Relaxed point defects in Ag2GaAlTe4 (I-4)

Each is one defect in a periodic cell, named by the atoms that it adds and removes. Nearby atoms may have rearranged, and its site needn't be the most stable one. Unless it was free, the lattice is the bulk crystal's, which may come from another functional.

One Al vacancy (Ag16Al7Ga8Te32), relaxed in r2SCAN+rVV10:
63
Lattice="-12.6788 0 0 0 -12.6788 0 19.0181 19.0181 12.0192" pbc="T T T"
Te -8.03 -7.927 1.477
Te -1.711 -7.927 1.514
Te -4.652 -4.777 1.475
Te 1.709 -4.753 1.502
Te -8.027 -1.562 1.475
Te -1.709 -1.586 1.502
Te -4.648 1.587 1.477
Te 1.711 1.587 1.514
Al 3.159 -6.36 3
Al -3.19 -6.328 3.009
Ag -6.339 -3.17 2.971
Ag 0 -3.17 3.005
Al -3.159 0.02 3
Al 3.19 -0.011 3.009
Ag -6.339 3.17 3.005
Ag 0 3.17 3.038
Te -1.584 -4.879 4.508
Te 4.757 -4.88 4.496
Te -4.757 -1.459 4.496
Te 1.584 -1.46 4.508
Te -1.607 1.482 4.535
Te 4.757 1.479 4.533
Te -4.757 4.861 4.533
Te 1.607 4.858 4.535
Ga 6.376 0.02 6.04
Ga 6.302 6.319 6.04
Ag 3.167 9.496 6.019
Ag 9.512 9.522 6.019
Ga 0.075 0.083 6.058
Ag 3.082 3.03 6.103
Ag 9.597 3.309 6.103
Ga -0.075 6.256 6.058
Te 7.862 1.606 7.548
Te 4.817 4.734 7.548
Te 1.452 7.892 7.513
Te 7.816 7.9 7.524
Te 4.863 11.119 7.524
Te 11.227 11.126 7.513
Te 1.24 1.749 7.649
Te 11.439 4.59 7.649
Ag 9.587 6.212 8.902
Ag 3.092 12.806 8.902
Al 6.339 3.17 9.032
Al 6.339 9.509 9.014
Al 12.679 9.509 8.997
Ag 3.043 6.262 9.126
Ag 9.636 12.756 9.126
Te 14.099 4.41 10.38
Te 11.258 14.608 10.38
Te 7.957 4.622 10.516
Te 4.73 8.033 10.505
Te 11.115 7.986 10.481
Te 7.949 10.986 10.505
Te 14.243 11.032 10.481
Te 4.722 14.396 10.516
Ag 12.818 6.251 11.926
Ag 12.539 12.767 11.926
Ag 6.352 6.337 12.01
Ga 9.53 9.472 11.989
Ga 15.828 9.546 11.989
Ag 6.326 12.682 12.01
Ga 9.592 15.773 11.971
Ga 15.765 15.924 11.971
